Relaxed structures from a DFT study of As on Ga's site at the As core of the 90° Shockley partial in GaAs (F-43m)

They can include metastable forms and reference structures, such as a clean host or a free molecule. Learned potentials proposed many of the starting structures, and made any amorphous part.

The defect in the dipole's cell (As289Ga287, charge +2), relaxed in r2SCAN:
576
Lattice="19.6274 -19.6999 0.0151 21.968 19.6999 -0.0305 0 0 16.0337" pbc="T T T"
Ga 22.723 -16.002 0.011
As 15.683 -13.529 0.009
As 22.621 -13.543 0.008
Ga 18.005 -12.708 0.011
As 10.983 -10.252 0.021
As 17.972 -10.247 0.007
As 24.871 -10.243 0.004
Ga 27.169 -9.455 0.005
Ga 20.29 -9.433 0.006
As 20.332 -6.973 0.001
As 27.19 -7.002 0.019
Ga 8.598 -6.118 0.017
Ga 15.704 -6.137 0
Ga 22.645 -6.145 0.004
As 36.233 -3.79 -0.008
As 8.504 -3.662 0.017
As 22.756 -3.687 0.001
As 29.571 -3.729 0.036
Ga 3.813 -2.868 0.014
Ga 18.185 -2.864 0.001
Ga 25.064 -2.848 0.011
As 18.53 -0.421 0.001
Ga 1.107 0.415 0.021
As 35.449 2.83 0.002
As 21.138 2.875 -0.003
As 14.359 2.999 -0.008
Ga 16.64 3.748 0
Ga 23.466 3.713 -0.006
Ga 37.763 3.715 -0.014
As 30.604 6.102 0.028
As 16.711 6.184 0.007
As 23.58 6.165 -0.002
Ga 19.005 6.991 -0.001
Ga 25.911 6.977 0.001
Ga 32.941 6.961 -0.001
As 12.131 9.423 -0.013
As 19.025 9.438 0.005
As 25.948 9.436 -0.002
Ga 14.436 10.198 0.023
Ga 21.323 10.266 -0.006
Ga 28.275 10.261 0.01
As 21.281 12.72 -0.008
As 28.248 12.724 -0.006
Ga 16.688 13.47 -0.015
Ga 23.587 13.543 -0.012
As 23.474 15.998 -0.022
Ga 18.859 16.804 -0.02
Ga 29.461 -6.167 0.06
As 3.447 -0.418 0.077
Ga 7.908 0.389 0.058
Ga 30.587 3.618 0.082
As 14.391 12.638 0.07
Ga 31.884 -2.997 0.231
Ga 13.886 0.615 0.269
As 32.431 -0.616 0.725
Ga 11.643 0.602 1.303
As 34.724 -0.61 1.744
Ga 12.182 -6.05 1.943
As 12.242 -3.569 1.852
Ga 24.316 0.436 1.938
As 10.969 2.926 1.895
Ga 8.698 6.994 1.947
As 16.984 -16.814 2.01
Ga 19.29 -15.985 2.015
As 19.171 -13.533 2.012
As 26.042 -13.514 1.989
Ga 14.477 -12.74 2.015
Ga 21.475 -12.718 2.01
As 14.47 -10.259 2.008
As 21.437 -10.261 2.007
As 28.302 -10.269 1.995
Ga 30.604 -9.517 2.006
Ga 9.82 -9.388 2.029
Ga 16.804 -9.43 2.014
Ga 23.733 -9.436 2.011
As 30.611 -7.088 2.006
As 16.845 -6.962 2.017
As 23.764 -6.982 2.008
As 9.832 -6.897 2.016
Ga 26.056 -6.165 2.018
Ga 19.18 -6.148 2.01
As 5.025 -3.672 2.026
As 19.303 -3.689 2.016
As 26.161 -3.712 2.002
Ga 35.114 -3.025 2.01
Ga 21.633 -2.851 2.004
Ga 28.457 -2.915 2.032
Ga 14.682 -2.807 1.98
As 28.789 -0.468 1.951
As 21.967 -0.406 1.984
Ga 17.497 0.413 2.032
Ga 39.276 0.435 1.97
As 4.236 2.867 1.999
As 17.714 2.871 2.005
As 24.633 2.878 1.986
Ga 34.163 3.582 2.007
Ga 6.49 3.742 1.96
Ga 20.015 3.701 2.004
Ga 27.005 3.672 1.996
Ga 13.207 3.819 1.966
As 27.09 6.139 1.998
As 34.104 6.078 1.994
As 13.266 6.245 1.998
As 20.126 6.156 2.004
Ga 29.438 6.945 2.039
Ga 15.573 6.981 2.009
Ga 22.434 6.99 2.003
As 15.579 9.42 2.027
As 22.471 9.447 2.002
As 29.466 9.43 2.013
Ga 17.871 10.242 2.007
Ga 24.788 10.271 2.001
As 17.823 12.689 2.005
As 24.76 12.731 1.996
Ga 20.114 13.526 1.994
Ga 27.081 13.568 2.001
As 20.006 15.978 1.984
Ga 22.289 16.816 1.98
As 21.958 19.272 1.984
Ga 32.892 -6.293 2.12
Ga 7.347 -2.796 2.063
As 15.209 -0.396 2.062
Ga 4.648 0.417 2.065
As 31.711 2.777 2.137
As 32.861 -3.867 2.245
As 7.03 -0.343 2.202
Ga 31.034 0.41 2.453
As 11.755 -0.364 3.632
Ga 11.191 -2.754 3.912
As 38.078 -0.427 3.913
Ga 27.639 0.419 3.903
Ga 35.702 0.425 3.881
Ga 9.856 3.79 3.923
As 9.845 6.225 3.942
As 20.439 -16.826 4.017
Ga 22.731 -16 4.02
As 15.679 -13.54 4.014
As 22.616 -13.549 4.014
Ga 18.002 -12.717 4.014
Ga 24.905 -12.732 4.007
As 10.985 -10.259 4.026
As 17.972 -10.258 4.013
As 24.86 -10.282 4.008
Ga 27.148 -9.486 3.998
Ga 13.309 -9.385 4.005
Ga 20.288 -9.441 4.011
As 27.155 -7.05 4.005
As 20.325 -6.983 4.01
As 13.329 -6.897 3.983
Ga 29.455 -6.327 4.011
Ga 15.686 -6.106 4.02
Ga 22.63 -6.148 4.007
Ga 8.676 -6.003 4.027
As 29.465 -3.916 4.001
As 36.24 -3.764 4.032
As 22.754 -3.694 4.003
As 15.778 -3.641 4.03
As 8.7 -3.496 4.03
Ga 3.787 -2.881 4.018
Ga 25.061 -2.864 3.998
Ga 18.156 -2.846 4.018
As 3.442 -0.426 4.017
As 25.344 -0.415 3.974
Ga 1.127 0.419 3.994
Ga 14.05 0.398 4.047
Ga 20.866 0.425 4.023
As 28.149 2.834 4.023
As 14.281 2.877 3.956
As 21.152 2.875 4.003
As 35.42 2.863 3.995
As 7.573 2.992 3.989
Ga 16.576 3.684 4.002
Ga 23.481 3.708 3.996
Ga 37.76 3.704 3.977
As 16.677 6.141 4.012
As 23.595 6.167 4
Ga 32.945 6.95 4.008
Ga 12.132 7.011 4.003
Ga 18.978 6.963 4.006
Ga 25.927 6.987 4.001
As 12.127 9.443 4.01
As 19.007 9.416 4.008
As 25.972 9.456 4
Ga 14.437 10.192 4.039
Ga 21.307 10.252 4.005
Ga 28.303 10.3 4.009
As 21.264 12.707 4
As 28.308 12.783 3.999
Ga 16.689 13.487 4.02
Ga 23.571 13.531 3.996
As 23.456 15.985 3.987
Ga 18.857 16.823 3.98
As 18.521 -0.404 4.075
Ga 30.571 3.619 4.131
As 30.599 6.101 4.072
As 14.421 12.622 4.079
Ga 31.671 -3.031 4.242
Ga 8.069 0.601 4.288
As 31.156 -0.633 4.767
Ga 10.307 0.591 5.326
As 28.853 -0.614 5.758
As 34.782 -0.474 5.926
Ga 39.254 0.423 5.928
As 10.94 2.917 5.904
As 16.962 -16.823 6.015
Ga 19.275 -15.997 6.019
As 19.161 -13.541 6.021
As 26.04 -13.512 6.023
Ga 14.514 -12.697 6.019
Ga 21.468 -12.727 6.019
As 21.428 -10.269 6.018
As 28.305 -10.27 5.997
As 14.489 -10.231 6.006
Ga 30.599 -9.492 6.026
Ga 9.82 -9.392 6.03
Ga 16.819 -9.421 6.016
Ga 23.725 -9.447 6.005
As 30.609 -7.059 6.042
As 16.86 -6.962 6.012
As 23.75 -6.996 6.011
As 9.831 -6.902 6.028
Ga 26.042 -6.194 5.994
Ga 12.178 -6.052 6.007
Ga 19.191 -6.148 6.015
As 26.121 -3.752 6.008
As 5 -3.702 6.014
As 19.314 -3.693 6.009
As 12.229 -3.565 6.004
Ga 28.411 -3.01 5.966
Ga 21.643 -2.857 6.007
Ga 35.087 -2.933 6.015
Ga 7.307 -2.816 6.013
As 21.984 -0.413 6.018
Ga 24.297 0.448 5.995
As 4.232 2.872 6.012
As 17.693 2.866 6.01
As 24.617 2.888 6.008
Ga 6.496 3.745 6.018
Ga 13.227 3.712 5.973
Ga 20.009 3.69 6.003
Ga 26.973 3.7 6.003
Ga 34.241 3.699 6.037
As 20.121 6.149 6.008
As 13.252 6.17 5.994
As 27.079 6.158 6.015
As 34.159 6.158 6.011
Ga 8.703 6.986 5.96
Ga 15.552 6.956 6.019
Ga 22.432 6.978 6.003
Ga 29.422 6.974 6.049
As 15.571 9.401 6.039
As 22.468 9.435 6.005
As 29.459 9.45 6.022
Ga 17.868 10.222 6.013
Ga 24.785 10.256 6.004
As 17.829 12.669 6.015
As 24.75 12.714 5.997
Ga 20.114 13.532 6.004
Ga 27.068 13.544 5.996
As 20.006 15.988 5.989
Ga 22.292 16.826 5.989
As 21.976 19.285 5.964
Ga 32.9 -6.281 6.088
Ga 14.638 -2.78 6.055
As 6.749 -0.406 6.094
Ga 4.469 0.408 6.054
Ga 17.32 0.421 6.07
As 31.912 2.831 6.15
As 32.873 -3.851 6.166
As 14.929 -0.329 6.196
Ga 32.559 0.456 6.447
As 10.198 -0.392 7.635
Ga 10.815 -2.779 7.912
As 25.5 -0.412 7.938
Ga 27.892 0.417 7.893
Ga 35.937 0.399 7.881
Ga 9.872 3.757 7.924
As 20.431 -16.826 8.026
Ga 22.723 -16.002 8.026
As 15.684 -13.528 8.027
As 22.621 -13.543 8.023
Ga 18.006 -12.707 8.028
Ga 24.902 -12.691 8.013
As 10.983 -10.251 8.038
As 17.973 -10.247 8.026
As 24.871 -10.243 8.012
Ga 27.169 -9.455 7.99
Ga 13.317 -9.413 8.014
Ga 20.291 -9.432 8.022
As 20.333 -6.973 8.028
As 27.191 -7.001 7.998
As 13.358 -6.942 7.99
Ga 29.462 -6.166 7.996
Ga 8.598 -6.118 8.033
Ga 15.705 -6.136 8.017
Ga 22.646 -6.144 8.018
As 36.23 -3.789 8.003
As 8.504 -3.662 8.033
As 15.83 -3.681 8.011
As 22.758 -3.686 8.018
As 29.572 -3.728 8.007
Ga 3.813 -2.868 8.03
Ga 18.185 -2.864 8.017
Ga 25.065 -2.845 7.993
As 18.53 -0.421 8.016
As 38.229 -0.434 7.965
Ga 1.107 0.415 8.037
Ga 20.847 0.428 7.999
As 35.45 2.831 8.019
As 7.628 2.873 7.998
As 21.138 2.875 8.012
As 28.186 2.853 7.986
As 14.359 2.999 8.005
Ga 16.64 3.748 8.015
Ga 23.466 3.713 8.009
Ga 37.764 3.716 8.004
As 30.604 6.105 8.048
As 9.839 6.196 7.958
As 16.711 6.185 8.02
As 23.581 6.165 8.014
Ga 12.132 6.976 7.999
Ga 19.005 6.99 8.014
Ga 25.911 6.977 8.018
Ga 32.942 6.962 8.016
As 12.13 9.426 8.007
As 19.025 9.438 8.018
As 25.948 9.436 8.015
Ga 14.435 10.199 8.047
Ga 21.323 10.266 8.01
Ga 28.274 10.261 8.027
As 21.281 12.72 8.005
As 28.248 12.724 8.01
Ga 16.686 13.472 8.015
Ga 23.587 13.543 8.003
As 23.474 15.998 7.994
Ga 18.857 16.804 7.996
As 3.447 -0.418 8.094
Ga 7.908 0.39 8.074
Ga 30.588 3.622 8.101
As 14.388 12.641 8.087
Ga 31.884 -2.995 8.215
Ga 13.886 0.615 8.284
As 32.435 -0.617 8.73
Ga 11.643 0.6 9.318
As 34.725 -0.605 9.76
As 12.241 -3.569 9.868
Ga 24.314 0.437 9.946
As 10.97 2.924 9.91
As 16.986 -16.813 10.028
Ga 19.292 -15.983 10.032
As 19.173 -13.531 10.029
As 26.04 -13.514 10.003
Ga 14.476 -12.741 10.032
Ga 21.479 -12.716 10.025
As 14.469 -10.26 10.026
As 21.441 -10.258 10.025
As 28.295 -10.279 9.99
Ga 30.6 -9.572 10.043
Ga 9.819 -9.388 10.046
Ga 16.804 -9.43 10.031
Ga 23.74 -9.439 10.017
As 30.622 -7.092 10.001
As 16.843 -6.962 10.036
As 23.778 -6.983 10.035
As 9.831 -6.898 10.033
Ga 12.18 -6.05 9.96
Ga 19.177 -6.147 10.028
Ga 26.065 -6.138 9.963
As 5.026 -3.672 10.043
As 19.302 -3.688 10.033
As 26.146 -3.698 10.013
Ga 35.127 -3.016 10.023
Ga 28.437 -2.926 9.97
Ga 14.681 -2.808 9.995
Ga 21.631 -2.848 10.016
As 28.789 -0.479 9.971
As 21.965 -0.403 10.001
Ga 17.497 0.412 10.047
Ga 39.278 0.436 9.986
As 4.236 2.867 10.015
As 17.715 2.869 10.02
As 24.632 2.878 10.003
Ga 34.165 3.579 10.024
Ga 6.49 3.74 9.976
Ga 20.015 3.701 10.019
Ga 27.004 3.671 10.013
Ga 13.211 3.809 9.984
As 27.089 6.138 10.017
As 34.104 6.076 10.011
As 13.273 6.232 10.014
As 20.127 6.155 10.019
Ga 8.7 6.976 9.959
Ga 15.579 6.974 10.026
Ga 22.435 6.989 10.019
As 15.589 9.413 10.04
As 22.473 9.446 10.017
As 29.465 9.431 10.031
Ga 17.88 10.239 10.024
Ga 24.789 10.271 10.017
As 17.836 12.687 10.021
As 24.762 12.731 10.011
Ga 20.124 13.527 10.011
Ga 27.082 13.568 10.017
As 20.008 15.979 9.999
Ga 22.29 16.818 9.997
As 21.96 19.274 10.002
Ga 7.347 -2.796 10.08
As 15.209 -0.398 10.076
Ga 4.648 0.417 10.081
Ga 29.437 6.945 10.057
Ga 32.938 -6.272 10.155
As 32.864 -3.856 10.242
As 7.03 -0.343 10.219
As 31.71 2.771 10.155
Ga 31.04 0.399 10.457
As 11.755 -0.365 11.648
Ga 11.191 -2.754 11.929
As 38.081 -0.426 11.929
Ga 27.634 0.409 11.918
Ga 35.705 0.426 11.898
Ga 9.857 3.782 11.939
As 20.444 -16.82 12.034
Ga 22.737 -15.995 12.037
As 15.68 -13.539 12.031
As 22.623 -13.538 12.031
Ga 18.004 -12.715 12.031
Ga 24.917 -12.727 12.024
As 10.984 -10.262 12.043
As 17.974 -10.256 12.03
As 24.868 -10.262 12.025
Ga 27.185 -9.54 12.015
Ga 13.307 -9.386 12.022
Ga 20.291 -9.439 12.028
As 27.131 -7.052 12.021
As 20.329 -6.981 12.027
As 13.326 -6.898 11.999
As 29.469 -6.308 12.033
Ga 15.681 -6.106 12.037
Ga 22.633 -6.141 12.024
Ga 8.675 -6.003 12.044
As 29.464 -3.876 12.029
As 36.243 -3.763 12.047
As 22.75 -3.69 12.02
As 15.777 -3.64 12.047
As 8.7 -3.496 12.047
Ga 3.787 -2.88 12.035
Ga 25.051 -2.854 12.017
Ga 18.155 -2.844 12.034
As 3.443 -0.425 12.034
As 25.336 -0.411 11.99
Ga 1.13 0.423 12.011
Ga 20.863 0.427 12.039
As 28.148 2.825 12.041
As 14.285 2.868 11.973
As 21.151 2.876 12.02
As 35.422 2.863 12.012
As 7.572 2.991 12.006
Ga 16.579 3.679 12.018
Ga 23.48 3.708 12.012
Ga 37.763 3.705 11.994
As 16.683 6.135 12.029
As 9.846 6.22 11.958
As 23.595 6.167 12.017
Ga 32.943 6.946 12.025
Ga 12.139 6.982 12.019
Ga 18.982 6.959 12.022
Ga 25.926 6.989 12.018
As 12.149 9.42 12.026
As 19.014 9.413 12.024
As 25.971 9.457 12.017
Ga 21.313 10.252 12.022
Ga 28.303 10.301 12.026
As 21.272 12.707 12.016
As 28.308 12.784 12.016
Ga 16.716 13.49 12.036
Ga 23.576 13.532 12.013
As 23.457 15.986 12.003
Ga 18.862 16.824 11.996
As 18.519 -0.403 12.092
Ga 14.052 0.392 12.063
Ga 30.569 3.614 12.147
As 30.597 6.097 12.089
Ga 14.46 10.177 12.055
As 14.446 12.61 12.097
Ga 31.734 -3.04 12.261
Ga 8.069 0.599 12.305
As 31.155 -0.656 12.772
Ga 10.307 0.589 13.343
As 28.848 -0.636 13.768
As 34.785 -0.476 13.942
Ga 39.255 0.424 13.946
As 10.941 2.915 13.923
As 16.964 -16.822 14.032
Ga 19.278 -15.995 14.037
As 19.163 -13.539 14.038
As 26.038 -13.513 14.044
Ga 14.511 -12.701 14.035
Ga 21.471 -12.725 14.037
As 21.432 -10.267 14.034
As 28.297 -10.284 14.035
As 14.487 -10.234 14.022
Ga 30.596 -9.552 14.023
Ga 9.82 -9.393 14.046
Ga 16.818 -9.422 14.032
Ga 23.731 -9.45 14.034
As 16.857 -6.962 14.026
As 23.763 -6.997 14.019
As 9.83 -6.903 14.045
Ga 12.177 -6.053 14.024
Ga 19.187 -6.147 14.03
As 5 -3.702 14.031
As 19.312 -3.693 14.026
As 26.107 -3.74 14.032
As 12.229 -3.566 14.021
Ga 21.64 -2.854 14.029
Ga 35.105 -2.93 14.038
Ga 7.308 -2.816 14.03
As 21.98 -0.411 14.035
Ga 24.292 0.449 14.017
As 4.232 2.873 14.03
As 17.694 2.865 14.029
As 24.615 2.888 14.025
Ga 6.496 3.742 14.035
Ga 13.23 3.701 13.988
Ga 20.009 3.689 14.021
Ga 26.971 3.7 14.017
As 20.122 6.148 14.026
As 13.26 6.155 14.011
As 27.077 6.158 14.029
As 34.155 6.151 14.027
Ga 15.559 6.948 14.035
Ga 8.705 6.965 13.981
Ga 22.433 6.978 14.021
As 22.469 9.435 14.024
As 29.458 9.448 14.039
Ga 17.878 10.219 14.029
Ga 24.786 10.257 14.021
As 17.844 12.666 14.03
As 24.752 12.715 14.016
Ga 20.125 13.532 14.02
Ga 27.069 13.545 14.014
As 20.008 15.989 14.006
Ga 22.294 16.827 14.006
As 21.977 19.287 13.98
As 30.62 -7.075 14.087
Ga 32.95 -6.261 14.09
Ga 26.05 -6.17 14.082
Ga 28.395 -3.022 14.067
Ga 14.637 -2.78 14.073
As 6.749 -0.406 14.111
Ga 4.47 0.408 14.071
Ga 17.32 0.42 14.089
Ga 34.237 3.69 14.053
Ga 29.421 6.973 14.065
As 15.582 9.393 14.059
As 32.884 -3.845 14.206
As 14.929 -0.33 14.214
As 31.906 2.814 14.162
Ga 32.558 0.436 14.47
As 10.198 -0.392 15.653
Ga 10.815 -2.779 15.929
Ga 27.882 0.419 15.924
Ga 35.935 0.398 15.903
Ga 9.872 3.756 15.942
As 20.431 -16.826 16.044
Ga 24.902 -12.692 16.037
Ga 13.317 -9.414 16.031
As 13.357 -6.942 16.006
As 15.83 -3.681 16.029
As 25.495 -0.415 15.956
As 38.228 -0.434 15.982
Ga 20.846 0.428 16.019
As 7.628 2.873 16.016
As 28.185 2.853 15.995
As 9.839 6.195 15.982
Ga 12.132 6.974 16.002
